Relaxed point defects in Ag3SbS4 (Pmn21)

Each is one defect in a periodic cell, named by the atoms that it adds and removes. Nearby atoms may have rearranged, and its site needn't be the most stable one. Unless it was free, the lattice is the bulk crystal's, which may come from another functional.

One interstitial Li atom (Ag18LiS24Sb6, atomic moments summing to 0.7 μB), loosely relaxed in r2SCAN:
49
Lattice="0 7.1066 -6.7604 8.0638 0 -6.7604 -8.0638 -7.1066 -6.7604" pbc="T T T"
Ag 1.792 2.042 -17.09
Sb -0.034 -1.265 -17.016
S -1.973 -2.429 -16.292
S -0.146 0.905 -16.056
Ag -2.086 -2.328 -13.784
Ag 2.068 -2.189 -13.775
Sb 4.001 1.091 -13.75
Sb -4.046 1.179 -13.681
Ag 5.952 4.744 -13.749
Ag 0.005 -6.019 -13.548
Ag 0.062 1.133 -13.454
S 2.134 2.436 -12.901
S -2.077 -4.702 -12.84
S -4.036 -1.014 -12.816
S -2.163 2.392 -12.849
S -0.043 -1.291 -12.653
Ag -6.136 -4.824 -10.358
Ag 2.01 2.269 -10.427
Ag 6.206 2.265 -10.438
Ag -1.938 -4.737 -10.323
Sb 0.024 -1.285 -10.282
Ag -1.65 2.23 -10.287
Ag -4.082 -0.889 -10.22
Ag 4.004 6.028 -10.245
Ag 3.983 -0.982 -9.989
S 1.928 -2.531 -9.54
S -6.106 -2.358 -9.508
S -1.987 -2.306 -9.504
S -3.957 1.538 -9.493
S -1.918 4.694 -9.523
S 1.944 4.693 -9.491
S -4.036 -5.811 -9.284
S 0.176 0.873 -9.324
S 4.091 1.394 -9.233
Ag 2.129 -2.287 -7.032
Ag -2.063 -2.242 -6.996
Ag 2.003 4.844 -6.986
Sb 4.035 1.281 -6.862
Ag -0.04 1.111 -6.726
S -2.155 2.362 -6.156
S -5.93 -4.694 -6.103
S 4.057 -0.945 -6.05
S 2.084 2.425 -6.102
S 0.041 -1.298 -5.892
S -0.052 5.826 -5.87
S -4.019 -1.198 -5.784
Li -4.03 -3.478 -4.651
Sb 0.024 -1.25 -3.525
S -0.001 0.94 -2.605

One interstitial Li atom (Ag36LiS48Sb12, charge +1), relaxed in r2SCAN:
97
Lattice="8.0638 7.1066 -6.7604 -8.0638 7.1066 -6.7604 0 14.2133 6.7604" pbc="T T T"
Sb -0.014 12.949 -10.24
Sb 0.011 20.031 -10.245
S -1.951 11.796 -9.48
S 1.942 11.82 -9.491
S 0.012 15.153 -9.349
S 0.154 22.214 -9.322
Ag -6.034 11.935 -6.957
Ag -2.063 11.946 -6.967
Ag 1.999 11.88 -6.978
Ag 6.046 11.884 -6.976
Ag -2.116 19.04 -6.993
Ag 2.049 19.058 -7.031
Sb -4.028 8.353 -6.909
Sb 4.036 15.401 -6.892
Sb -4.029 15.456 -6.877
Ag 0.015 8.179 -6.828
Sb 4.037 8.388 -6.84
Ag -0.007 15.354 -6.795
Ag 0.011 22.392 -6.762
S -5.968 9.505 -6.141
S -2.087 9.508 -6.145
S 2.089 9.507 -6.053
S 5.988 9.504 -6.054
S 4.024 13.198 -6.055
S -2.108 16.639 -6.096
S -2.084 23.725 -6.1
S 2.099 23.73 -6.092
S -4.042 13.246 -6.017
S 2.182 16.645 -6.002
S -0.007 12.983 -5.857
S -0.017 20.006 -5.878
S -0.024 27.146 -5.851
Li 4.041 17.905 -4.625
Ag -6.139 9.314 -3.653
Ag -1.917 9.298 -3.66
Ag -6.037 16.534 -3.606
Ag -2.027 16.507 -3.596
Ag -1.936 23.596 -3.575
Ag 1.88 23.621 -3.585
Sb 0.006 5.846 -3.477
Ag 4.019 6.014 -3.5
Ag -4.046 6.066 -3.503
Ag 1.967 9.377 -3.536
Ag 6.141 9.394 -3.532
Sb -0.023 12.921 -3.49
Ag -4.04 13.088 -3.479
Ag 4.015 13.181 -3.514
Sb 0.014 20.032 -3.513
Ag -4.029 20.199 -3.462
Ag 1.796 16.371 -3.448
Ag 6.286 16.375 -3.429
Ag 4.015 20.477 -3.405
S -6.125 11.731 -2.754
S -1.951 11.73 -2.762
S 2.001 18.889 -2.775
S 6.053 18.895 -2.776
S -1.953 4.723 -2.73
S 1.939 4.687 -2.711
S 1.949 11.82 -2.74
S 6.098 11.832 -2.737
S -6.156 18.908 -2.7
S -1.913 18.897 -2.702
S 0.005 8.052 -2.591
S -0.137 15.105 -2.562
S 0.004 22.229 -2.623
S -4.028 8.405 -2.484
S 4.05 8.355 -2.481
S -4.036 15.42 -2.466
S 4.036 15.517 -2.479
S -4.032 22.567 -2.514
S 4.032 22.765 -2.445
Ag -2.046 11.944 -0.279
Ag 2.097 11.935 -0.237
Ag -6.017 19.047 -0.183
Ag 2.072 19.022 -0.227
Ag 5.98 19.024 -0.225
Ag -2.038 19.052 -0.185
Ag 0.001 1.066 -0.067
Sb -4.029 15.478 -0.104
Sb 4.033 15.476 -0.093
Ag 0.013 8.242 -0.038
Ag 0.003 15.29 -0.003
S 2.112 9.536 0.654
S -2.092 16.622 0.668
S 2.092 16.624 0.667
S -4.029 20.356 0.721
S 4.03 20.367 0.715
S -2.175 9.53 0.768
S -4.03 13.246 0.766
S 4.026 13.262 0.753
S -0.015 5.878 0.908
S 0.004 12.905 0.882
S 0.022 20.046 0.912
Sb -0.024 12.929 3.247
Ag -1.891 16.518 3.177
Ag 1.931 16.49 3.195
S -0.013 15.126 4.138

One interstitial Zn atom (Ag18S24Sb6Zn, charge +2), loosely relaxed in r2SCAN:
49
Lattice="0 7.1066 -6.7604 8.0638 0 -6.7604 -8.0638 -7.1066 -6.7604" pbc="T T T"
Sb -0.129 -1.266 -17.065
Ag 2.04 1.705 -17.123
S -2.057 -2.378 -16.263
S -0.108 0.926 -16.151
Ag -2.098 -2.223 -13.767
Ag 5.996 4.691 -13.774
Sb -4.033 1.292 -13.667
Ag -0.195 -6.005 -13.561
Ag -0.055 1.023 -13.601
Sb 3.957 1.317 -13.576
S -2.098 2.405 -12.868
S 1.966 2.418 -12.866
S -2.172 -4.604 -12.841
S -4.06 -0.918 -12.843
S 0.021 -1.339 -12.606
S 4.019 -0.941 -12.595
Zn 2.009 -2.509 -12.11
Ag -1.771 2.29 -10.386
Ag -1.98 -4.752 -10.336
Ag -4.15 -0.881 -10.32
Ag 1.971 2.326 -10.342
Ag 6.062 2.307 -10.276
Sb -0.126 -1.208 -10.186
Ag 3.916 6.081 -10.176
S -6.189 -2.502 -9.769
S 1.846 -2.556 -9.738
Ag 3.907 -1.159 -9.641
S -2.093 -2.321 -9.505
S -2.011 4.667 -9.505
S 1.868 4.734 -9.456
S -4.067 -5.729 -9.26
S 0.041 0.961 -9.314
S 3.989 1.293 -9.223
S -3.894 1.386 -9.194
Ag -5.127 -1.82 -7.785
Ag -2.174 -2.306 -6.984
Ag 1.991 4.866 -6.94
Sb 3.972 1.324 -6.846
Ag -0.046 1.068 -6.736
Ag 2.211 -2.216 -6.27
S -6.06 -4.754 -6.052
S 2.003 2.432 -6.115
S 4.21 -0.874 -5.978
S -2.149 2.363 -6.019
S -0.094 -1.321 -5.856
S -0.1 5.842 -5.911
Ag 1.872 2.058 -3.655
Sb -0.089 -1.244 -3.464
S -0.1 0.952 -2.59

One interstitial Zn atom (Ag18S24Sb6Zn), relaxed in r2SCAN:
49
Lattice="0 7.1066 -6.7604 8.0638 0 -6.7604 -8.0638 -7.1066 -6.7604" pbc="T T T"
Sb -0.079 -1.345 -17.083
Ag 1.729 1.541 -16.928
S -0.436 0.824 -16.204
Ag -2.24 -2.334 -13.886
Sb 4.038 1.003 -13.95
Ag 2.033 -2.008 -13.818
Sb -3.981 1.283 -13.691
Ag 5.853 4.723 -13.69
Ag 0.208 0.87 -13.646
Ag -0.015 -6.026 -13.52
S -1.93 2.334 -13.144
S 2.182 2.303 -13.028
S -2.074 -4.672 -12.782
S -4.036 -0.912 -12.82
S -0.147 -1.424 -12.629
Zn 3.161 -3.213 -10.979
Ag -1.641 2.315 -10.677
Ag 6.091 1.956 -10.566
Ag 1.905 2.226 -10.561
Ag -2.236 -4.43 -10.254
Sb -0.161 -1.227 -10.265
Ag -4.138 -0.459 -10.298
Ag -6.109 -4.63 -10.238
Ag 4.213 5.933 -10.143
Ag 4.723 -0.684 -9.992
S -3.995 2.07 -9.586
S 6.172 4.429 -9.578
S -6.04 -2.17 -9.511
S 2.093 4.659 -9.525
S 1.486 -2.711 -9.388
S -2.226 -2.049 -9.395
S 0.031 0.966 -9.389
S -1.638 4.66 -9.424
S -4.1 -5.87 -9.293
S 3.961 1.465 -9.16
Ag 2.262 -2.352 -6.963
Ag 2.055 4.839 -7.015
Ag -2.062 -2.182 -6.845
Ag 0.024 1.14 -6.754
Sb 4.035 1.308 -6.784
S -2.178 2.305 -6.251
S -5.929 -4.679 -6.095
S 4.068 -0.92 -5.969
S 2.091 2.467 -6.03
S 0.12 -1.277 -5.873
S -0.045 5.763 -5.929
S -4.087 -1.525 -5.501
Sb 0.2 -1.215 -3.503
S 0.048 0.984 -2.598

One interstitial Zn atom (Ag18S24Sb6Zn, charge +1, atomic moments summing to 0.7 μB), relaxed in r2SCAN:
49
Lattice="0 7.1066 -6.7604 8.0638 0 -6.7604 -8.0638 -7.1066 -6.7604" pbc="T T T"
Sb -0.118 -1.272 -17.071
Ag 1.954 1.737 -17.074
S -2.026 -2.409 -16.249
S -0.166 0.899 -16.126
Ag 5.924 4.735 -13.8
Ag -2.001 -2.169 -13.746
Ag -0.229 -6.016 -13.587
Ag 0.093 0.859 -13.567
Sb 3.934 1.172 -13.633
Sb -4.016 1.256 -13.635
S -1.999 2.259 -12.923
S 1.982 2.428 -12.917
S -2.173 -4.581 -12.842
S -4.042 -0.966 -12.833
S 0.15 -1.477 -12.517
Zn 2.178 -2.655 -11.937
Ag -1.747 2.244 -10.429
Ag 2.026 2.328 -10.415
Ag 6.05 2.287 -10.365
Ag -1.993 -4.722 -10.328
Ag -4.121 -0.703 -10.283
Ag 3.965 6.09 -10.155
Sb -0.107 -1.233 -10.125
S -6.147 -2.441 -9.8
Ag 3.92 -1.248 -9.567
S 1.77 -2.62 -9.514
S -2.129 -2.277 -9.496
S -1.928 4.631 -9.52
S 1.908 4.736 -9.484
S 0.091 0.96 -9.33
S -3.92 1.607 -9.286
S -4.079 -5.73 -9.235
S 4.003 1.243 -9.234
Ag -5.115 -1.885 -7.757
Ag -2.116 -2.409 -6.973
Ag 1.98 4.875 -6.959
Sb 3.974 1.335 -6.856
Ag -0.13 1.121 -6.743
Ag 2.203 -2.231 -6.546
S -6.076 -4.816 -6.066
S -2.207 2.407 -6.081
S 1.995 2.432 -6.131
S 4.158 -0.861 -5.971
S -0.066 -1.28 -5.895
S -0.119 5.834 -5.915
S -4.036 -1.395 -5.649
Ag 1.872 2.103 -3.651
Sb -0.042 -1.241 -3.509
S -0.1 0.958 -2.615

One interstitial Mg atom (Ag18MgS24Sb6, charge +2), loosely relaxed in r2SCAN:
49
Lattice="0 7.1066 -6.7604 8.0638 0 -6.7604 -8.0638 -7.1066 -6.7604" pbc="T T T"
Ag 1.982 2.117 -17.09
Sb -0.046 -1.269 -17.038
S -1.993 -2.408 -16.277
S -0.053 0.932 -16.13
Ag 2.241 -2.413 -13.828
Ag -1.959 -2.225 -13.781
Ag 6 4.774 -13.751
Ag -0.666 0.591 -13.739
Sb 4.185 1.337 -13.716
Ag -0.045 -6.032 -13.615
Sb -4.109 1.218 -13.626
S -2.078 -4.655 -12.889
S 2.198 2.427 -12.855
S -3.917 -0.983 -12.755
S -2.174 2.351 -12.802
S 3.894 -0.807 -12.637
S 0.216 -1.367 -12.493
Mg 1.916 0.383 -11.454
Ag 2.888 3.125 -10.58
Ag 6.041 2.28 -10.459
Ag -6.187 -4.908 -10.386
Ag -2.015 -4.927 -10.388
Ag -1.761 2.187 -10.286
Ag -4.16 -1.103 -10.209
Ag 4.023 6.049 -10.237
Sb -0.169 -1.494 -10.107
Ag 4.019 -1.261 -9.978
S 0.234 0.811 -9.587
S -6.185 -2.46 -9.526
S -1.906 4.625 -9.511
S -2.159 -2.506 -9.38
S 1.872 -2.547 -9.425
S 3.992 1.23 -9.323
S -3.932 1.277 -9.307
S 1.897 4.938 -9.297
S -4.107 -5.791 -9.233
Ag 2.02 -1.949 -7.011
Ag 0.193 1.007 -6.989
Sb 4.05 1.307 -6.894
Ag -2.225 -2.359 -6.838
Ag 2.115 4.872 -6.741
S -1.885 2.35 -6.197
S -6.036 -4.753 -6.061
S 4.105 -0.913 -6.054
S 2.094 2.413 -6.129
S -0.122 -1.303 -5.897
S -0.043 5.836 -5.875
Sb -0.051 -1.193 -3.515
S -0.116 1 -2.645

One interstitial Mg atom (Ag18MgS24Sb6), loosely relaxed in r2SCAN:
49
Lattice="0 7.1066 -6.7604 8.0638 0 -6.7604 -8.0638 -7.1066 -6.7604" pbc="T T T"
Ag 1.649 1.946 -17.097
Sb -0.053 -1.267 -17.014
S -0.272 0.892 -16.043
Sb 4.026 0.988 -13.881
Ag -2.083 -2.357 -13.807
Ag 2.084 -2.085 -13.785
Sb -4.036 1.137 -13.746
Ag 5.906 4.733 -13.716
Ag -0.044 -6.049 -13.558
Ag 0.106 1.104 -13.448
S 2.201 2.357 -12.957
S -2.175 2.384 -12.904
S -2.079 -4.698 -12.803
S -4.036 -1.037 -12.849
S -0.063 -1.313 -12.642
Ag 6.198 2.18 -10.521
Ag 2.089 2.27 -10.487
Ag -6.13 -4.713 -10.316
Ag -2.004 -4.591 -10.279
Sb -0.002 -1.274 -10.271
Ag -4.112 -0.639 -10.294
Ag -1.507 2.222 -10.29
Ag 4.059 5.972 -10.221
Ag 3.963 -1.047 -9.794
S -3.969 1.826 -9.621
S 1.824 -2.607 -9.507
S -6.059 -2.239 -9.499
S -2.078 -2.167 -9.485
S 6.119 4.596 -9.544
S -1.829 4.671 -9.479
S 1.98 4.681 -9.5
S -4.052 -5.837 -9.338
S 0.262 0.866 -9.312
S 4.11 1.365 -9.203
Ag 2.187 -2.351 -7.013
Ag -2.061 -2.104 -6.991
Ag 1.978 4.833 -7
Sb 4.027 1.295 -6.832
Ag -0.061 1.118 -6.696
S -2.194 2.33 -6.215
S -5.913 -4.725 -6.146
S 2.067 2.432 -6.081
S 4.049 -0.935 -6.025
S 0.092 -1.307 -5.887
S -0.064 5.807 -5.866
S -4.03 -1.383 -5.588
Mg -4.048 -3.562 -4.628
Sb 0.068 -1.234 -3.521
S 0.025 0.965 -2.608

One interstitial Mg atom (Ag18MgS24Sb6, charge +1, atomic moments summing to 0.7 μB), loosely relaxed in r2SCAN:
49
Lattice="0 7.1066 -6.7604 8.0638 0 -6.7604 -8.0638 -7.1066 -6.7604" pbc="T T T"
Sb -0.058 -1.253 -17.061
Ag 1.967 2.22 -17.082
S -1.987 -2.417 -16.281
S -0.076 0.972 -16.222
Ag 2.214 -2.413 -13.881
Ag -1.927 -2.21 -13.773
Ag -0.667 0.644 -13.826
Ag 5.99 4.775 -13.767
Sb 4.193 1.349 -13.701
Ag -0.045 -6 -13.586
Sb -4.11 1.206 -13.623
S -2.069 -4.632 -12.832
S -3.926 -1 -12.76
S -2.181 2.307 -12.756
S 2.222 2.458 -12.825
S 0.25 -1.317 -12.652
S 3.874 -0.78 -12.623
Mg 1.818 0.317 -11.544
Ag 6.118 2.288 -10.466
Ag 2.842 3.004 -10.49
Ag -6.171 -4.859 -10.357
Ag -2.075 -4.794 -10.293
Ag 4.016 5.985 -10.255
Sb -0.291 -1.636 -10.16
Ag -4.093 -1.018 -10.23
Ag -1.716 2.138 -10.243
Ag 4.056 -1.24 -9.993
S -6.166 -2.398 -9.589
S 0.25 0.735 -9.642
S 1.942 -2.484 -9.465
S -1.884 4.615 -9.526
S 4.09 1.231 -9.278
S -3.948 1.342 -9.288
S 1.906 4.897 -9.283
S -4.136 -5.877 -9.232
S -2.431 -2.543 -9.154
Ag 0.223 1.004 -7.097
Ag 1.999 -2.006 -7.04
Sb 4.082 1.311 -6.866
Ag -2.204 -2.371 -6.696
Ag 2.114 4.84 -6.731
S -1.853 2.343 -6.207
S -6.018 -4.734 -6.07
S 4.093 -0.921 -6.058
S 2.1 2.385 -6.116
S -0.099 -1.27 -5.886
S -0.05 5.841 -5.903
Sb -0.026 -1.206 -3.506
S -0.077 0.983 -2.623

One interstitial O atom (Ag18OS24Sb6, charge -2), loosely relaxed in r2SCAN:
49
Lattice="0 7.1066 -6.7604 8.0638 0 -6.7604 -8.0638 -7.1066 -6.7604" pbc="T T T"
Sb 0.054 -1.247 -16.962
S -1.912 -2.393 -16.256
S -0.067 0.96 -16.117
O 0.663 -4.526 -13.922
Sb 4.12 1.37 -13.929
Ag -1.601 -2.63 -13.742
Ag 6.034 4.993 -13.701
Ag 2.667 -2.096 -13.597
Ag 0.175 1.055 -13.514
Sb -4.046 1.241 -13.216
S -1.914 2.433 -13.166
S -3.686 -1.16 -13.106
S 1.862 -4.363 -12.955
S 2.19 2.401 -12.828
S 5.913 2.611 -12.818
S -2.255 -4.786 -12.609
S 0.21 -1.292 -12.591
S -4.095 1.362 -10.659
Ag -1.78 2.418 -10.579
Ag -4.125 -1.188 -10.507
Ag 1.7 -4.72 -10.414
Ag 1.911 2.218 -10.36
Ag 6.044 2.269 -10.351
Sb -0.043 -1.197 -10.238
Ag -6.091 -4.792 -10.128
Ag -2.133 -4.815 -10.021
Ag 3.95 -1.033 -10.023
Ag 4.001 6.103 -10.018
S -2.012 -2.305 -9.51
S -1.995 4.7 -9.472
S 1.866 4.682 -9.504
S 1.87 -2.366 -9.399
S -6.064 -2.32 -9.342
S -0.086 1 -9.333
S 3.968 1.365 -9.09
S -4.154 -5.829 -8.986
Ag -2.328 -2.246 -6.967
Ag 7.367 0.613 -6.967
Ag 2.283 4.756 -6.965
Ag 2.059 -2.329 -6.88
Ag -0.223 1.145 -6.716
Sb 3.866 1.273 -6.711
S 1.917 2.395 -5.951
S -0.059 -1.287 -5.924
S 3.993 -0.955 -5.907
S -3.788 -0.613 -5.782
S 0.196 5.747 -5.818
Sb -0.062 -1.288 -3.56
S -0.103 0.894 -2.68

One interstitial O atom (Ag18OS24Sb6), loosely relaxed in r2SCAN:
49
Lattice="0 7.1066 -6.7604 8.0638 0 -6.7604 -8.0638 -7.1066 -6.7604" pbc="T T T"
Ag 1.977 2.143 -17.328
Sb -0.157 -1.665 -17.07
O -0.743 -0.035 -16.208
S -0.014 1.452 -16.009
Ag -2.008 -2.41 -13.712
Ag 1.928 -2.248 -13.682
Sb -4.002 1.241 -13.694
Ag 5.956 4.715 -13.744
Ag -0.058 -6.085 -13.588
Sb 4.009 1.245 -13.646
Ag 0.062 1.368 -13.488
S -4.003 -0.988 -12.874
S -2.177 2.439 -12.755
S 2.208 2.548 -12.795
S -2.063 -4.77 -12.727
S -0.082 -1.076 -12.671
Ag 6.108 1.959 -10.45
Ag -4.268 -0.903 -10.375
Ag -5.953 -4.907 -10.322
Sb -0.042 -1.149 -10.287
Ag 2.123 2.309 -10.325
Ag -1.952 -4.376 -10.197
Ag 3.923 -1.178 -10.224
Ag -1.898 2.296 -10.227
Ag 4.093 5.943 -10.184
S 1.817 -2.467 -9.551
S -6.146 -2.414 -9.457
S 5.998 4.344 -9.486
S -1.961 4.745 -9.5
S -2.09 -2.005 -9.446
S 0.114 1.042 -9.407
S 1.964 4.699 -9.448
S -3.872 -5.876 -9.294
S -4.057 1.38 -9.26
S 4.053 1.158 -9.193
Ag 2.091 -2.182 -7.077
Ag -2.116 -2.306 -6.927
Ag 2.065 4.782 -6.945
Ag 0.085 0.991 -6.845
Sb 4.075 1.212 -6.815
S -6.005 -4.741 -6.25
S -2.041 2.287 -6.164
S 2.117 2.366 -6.075
S -4.1 -0.966 -6.032
S 4.069 -1.006 -5.979
S -0.003 -1.349 -5.87
S -0.031 5.741 -5.884
Sb 0.028 -1.286 -3.495
S 0.075 0.922 -2.63

One interstitial O atom (Ag18OS24Sb6, charge +2), loosely relaxed in r2SCAN:
49
Lattice="0 7.1066 -6.7604 8.0638 0 -6.7604 -8.0638 -7.1066 -6.7604" pbc="T T T"
Sb -0.034 -1.567 -17.108
Ag 2.211 2.448 -17.06
O -0.175 0.386 -16.49
S 0.891 1.091 -15.514
Ag -2.114 -2.307 -13.761
Ag 5.987 4.728 -13.824
Ag 1.889 -2.327 -13.675
Sb 4.075 1.263 -13.664
Sb -4.073 1.192 -13.635
Ag 0 -6.079 -13.545
Ag 0.121 1.353 -13.144
S -2.053 -4.707 -12.888
S -2.154 2.451 -12.94
S 2.252 2.638 -12.884
S -4.049 -1 -12.769
S 3.895 -0.939 -12.823
S -0.109 -1.146 -12.651
Ag -2.524 -4.46 -10.474
Ag 1.695 2.217 -10.482
Ag -1.706 2.262 -10.503
Ag 6.079 2.104 -10.379
Ag -6.004 -4.938 -10.347
Sb -0.048 -1.237 -10.265
Ag 4.092 -0.935 -10.266
Ag 3.966 5.863 -10.304
Ag -4.124 -1.005 -10.231
S -1.987 4.709 -9.571
S -6.103 -2.446 -9.451
S 1.967 -2.252 -9.506
S 1.892 4.631 -9.522
S 6.052 4.587 -9.511
S -1.987 -2.296 -9.408
S -0.052 0.931 -9.273
S -3.843 1.378 -9.324
S 3.915 1.397 -9.283
S -3.99 -6.007 -9.242
Ag 2.044 -1.996 -7.007
Ag 2.066 4.81 -7.038
Ag -2.214 -2.24 -6.896
Sb 4.049 1.273 -6.916
Ag 0.114 1.048 -6.65
S 4.135 -0.934 -6.069
S -2.029 2.35 -6.13
S 2.138 2.426 -6.076
S -6.003 -4.733 -6.038
S -0.071 -1.344 -5.864
S -0.027 5.742 -5.933
Sb -0.014 -1.26 -3.49
S 0.014 0.94 -2.609

One interstitial O atom (Ag18OS24Sb6, charge -1, atomic moments summing to 0.7 μB), loosely relaxed in r2SCAN:
49
Lattice="0 7.1066 -6.7604 8.0638 0 -6.7604 -8.0638 -7.1066 -6.7604" pbc="T T T"
Ag 1.956 1.969 -17.358
Sb -0.186 -2.007 -17.206
O -0.758 -0.295 -16.4
S -0.007 1.149 -16.112
Ag 1.965 -2.135 -13.668
Sb -4.006 1.253 -13.7
Ag 6.113 4.765 -13.712
Ag -0.041 -5.887 -13.648
Ag -2.036 -2.41 -13.593
Ag 0.06 1.273 -13.627
Sb 4.031 1.285 -13.616
S -4.048 -0.959 -12.861
S -2.132 2.423 -12.805
S 2.153 2.499 -12.801
S -2.109 -4.793 -12.649
S -0.082 -1.103 -12.633
Ag -4.28 -0.76 -10.372
Ag -5.947 -4.693 -10.268
Sb -0.029 -1.187 -10.253
Ag 6.009 2.039 -10.327
Ag -1.808 2.281 -10.283
Ag 2.137 2.357 -10.299
Ag 3.878 -1.309 -10.174
Ag 4.17 5.984 -10.241
Ag -1.849 -4.454 -10.057
S 1.778 -2.591 -9.543
S -2.117 -2.042 -9.5
S -1.947 4.723 -9.51
S 1.977 4.76 -9.511
S -6.035 -2.274 -9.393
S 0.144 1.01 -9.373
S -3.904 -5.865 -9.295
S 5.781 4.323 -9.293
S 3.975 1.035 -9.179
S -4.005 1.496 -9.228
Ag 2.076 -2.214 -7.072
Ag -2.124 -2.306 -6.978
Ag 1.985 4.792 -6.982
Ag 0.065 1.054 -6.803
Sb 4.051 1.204 -6.806
S -5.949 -4.644 -6.242
S -2.05 2.352 -6.088
S 2.117 2.408 -6.062
S 4.066 -1.033 -6.014
S -4.04 -0.921 -5.983
S 0.028 5.974 -5.982
S -0.024 -1.325 -5.891
Sb 0.013 -1.25 -3.508
S 0.077 0.988 -2.714

One interstitial O atom (Ag18OS24Sb6, charge +1, atomic moments summing to 0.8 μB), loosely relaxed in r2SCAN:
49
Lattice="0 7.1066 -6.7604 8.0638 0 -6.7604 -8.0638 -7.1066 -6.7604" pbc="T T T"
Sb -0.087 -1.558 -17.144
Ag 2.214 2.443 -17.106
O -0.312 0.368 -16.613
S 0.757 1.091 -15.61
Ag 5.931 4.693 -13.831
Ag -2.101 -2.31 -13.737
Ag 1.915 -2.295 -13.71
Sb 4.062 1.27 -13.666
Sb -4.065 1.213 -13.628
Ag 0.012 -6.103 -13.535
Ag 0.066 1.322 -13.167
S -2.048 -4.727 -12.879
S -2.161 2.463 -12.912
S 2.224 2.605 -12.896
S -4.039 -0.984 -12.763
S 3.9 -0.929 -12.811
S -0.093 -1.182 -12.622
Ag -2.461 -4.46 -10.454
Ag 1.784 2.228 -10.466
Ag -1.705 2.306 -10.457
Ag 6.095 2.088 -10.358
Ag -5.977 -4.903 -10.337
Ag 4.078 -0.945 -10.257
Ag 3.983 5.872 -10.275
Sb -0.028 -1.244 -10.246
Ag -4.126 -0.978 -10.213
S -1.974 4.733 -9.57
S -6.139 -2.413 -9.482
S 1.982 -2.271 -9.499
S 1.907 4.64 -9.505
S 6.04 4.558 -9.494
S -1.985 -2.281 -9.393
S -0.002 0.938 -9.302
S -3.836 1.382 -9.289
S 3.945 1.377 -9.253
S -3.974 -5.992 -9.237
Ag 2.062 -2.049 -7.011
Ag 2.086 4.817 -7.017
Ag -2.182 -2.214 -6.877
Sb 4.05 1.262 -6.888
Ag 0.094 1.065 -6.712
S -6.01 -4.723 -6.083
S -2.04 2.338 -6.098
S 2.134 2.421 -6.072
S 4.12 -0.945 -6.041
S -0.055 5.694 -5.97
S -0.039 -1.318 -5.858
Sb 0.009 -1.247 -3.487
S 0.045 0.949 -2.603

One interstitial N atom (Ag18NS24Sb6, charge -3), loosely relaxed in r2SCAN:
49
Lattice="0 7.1066 -6.7604 8.0638 0 -6.7604 -8.0638 -7.1066 -6.7604" pbc="T T T"
Sb 0.033 -1.327 -17.086
Ag 2.318 2.225 -16.945
S 0.049 0.916 -16.376
Ag -1.82 -2.096 -13.874
Ag 1.75 -2.101 -13.858
Ag 0.135 1.638 -13.933
Ag 5.952 4.742 -13.685
Sb 4.073 1.275 -13.614
Ag -0.11 -6.074 -13.526
Sb -4.316 1.344 -13.542
S -2.129 2.341 -12.963
S -3.922 -0.985 -12.869
S 2.236 2.623 -12.892
S -0.017 -0.66 -12.818
S 3.86 -0.91 -12.725
S -1.443 -4.164 -12.389
S 1.425 -4.174 -12.393
N -0.004 -3.68 -11.508
Sb 0.001 -1.671 -10.59
Ag -1.716 2.152 -10.481
Ag -6.048 -4.999 -10.405
Ag -4.006 -1.223 -10.352
Ag 1.817 2.118 -10.412
Ag 6.062 2.15 -10.361
Ag 3.968 5.861 -10.321
Ag 4.062 -1.062 -10.124
Ag -2.16 -4.831 -10.018
S 6.141 4.633 -9.578
S -6.104 -2.513 -9.538
S 0.012 0.635 -9.55
S -1.952 4.603 -9.477
S 1.918 4.57 -9.463
S 2.007 -2.39 -9.407
S -1.967 -2.351 -9.327
S -4.09 -6.057 -9.21
S -3.82 1.141 -9.219
S 3.966 1.313 -9.242
Ag 0.093 0.831 -7.071
Ag 1.939 -1.906 -6.983
Ag 2.234 4.667 -6.871
Ag -2.372 -2.354 -6.794
Sb 4.244 1.464 -6.801
S 2 2.241 -6.15
S 4.063 -0.893 -6.106
S -1.956 2.275 -6.128
S 0.052 5.753 -5.95
S -0.17 -1.365 -5.785
Sb -0.005 -1.333 -3.42
S -0.028 0.888 -2.56

One interstitial N atom (Ag18NS24Sb6, charge -1), loosely relaxed in r2SCAN:
49
Lattice="0 7.1066 -6.7604 8.0638 0 -6.7604 -8.0638 -7.1066 -6.7604" pbc="T T T"
Ag 2.044 2.354 -17.071
Sb 0.086 -1.051 -16.944
S -1.838 -2.309 -16.242
S -0.003 1.153 -16.078
Ag 5.698 4.734 -14.214
Ag -2.162 -2.382 -13.712
Sb -4.042 1.37 -13.661
Ag 1.993 -2.248 -13.592
Sb 3.984 1.215 -13.593
Ag -0.028 1.059 -13.514
Ag -0.003 -6.193 -13.442
S -2.012 -4.744 -12.884
S 2.044 2.392 -12.85
S -2.087 2.482 -12.889
S -3.919 -0.805 -12.694
S -0.086 -1.273 -12.544
N -7.712 -0.966 -12.198
Ag -6.332 -4.704 -10.461
Ag -2.048 -4.819 -10.387
Ag 2.184 1.971 -10.351
Ag -1.864 2.193 -10.377
Ag 6.313 2.355 -10.274
Sb 0.002 -1.238 -10.171
Ag 4.1 6.069 -10.17
Ag -4.065 -1.087 -10.095
Ag 3.925 -0.897 -10.101
S 1.974 4.547 -9.751
S -1.947 -2.364 -9.423
S 1.949 -2.352 -9.369
S -4.161 -5.725 -9.285
S -6.121 -2.311 -9.338
S 0.049 0.976 -9.317
S -3.986 1.318 -9.22
S 4.229 1.373 -9.087
Ag 2.874 5.049 -7.564
Ag -1.977 -2.157 -6.899
Ag 2.336 -2.209 -6.795
Ag 0.059 1.317 -6.696
Sb 3.901 1.327 -6.655
S -0.04 4.73 -6.167
S -6.013 -4.695 -6.069
S 1.557 3.254 -6.083
S -4.045 -0.989 -5.964
S 4.389 -0.977 -5.981
S -2.225 2.425 -6.044
S 0.138 -1.099 -5.939
Sb 0.068 -1.24 -3.558
S -1.969 -2.392 -3.109
S 0.062 0.883 -2.507
